Relaxed crystal structures

Ca3As4 (Fdd2), relaxed in r2SCAN+rVV10:
{"group": "Fdd2", "cell": {"a": 14.243, "b": 16.888, "c": 5.686}, "sites": [["Ca", "8a", 0, 0, 0], ["Ca", "16b", 0.0046, 0.167, 0.4563], ["As", "16b", 0.0831, 0.3312, 0.4637], ["As", "16b", 0.0888, 0.4949, 0.0034]]}
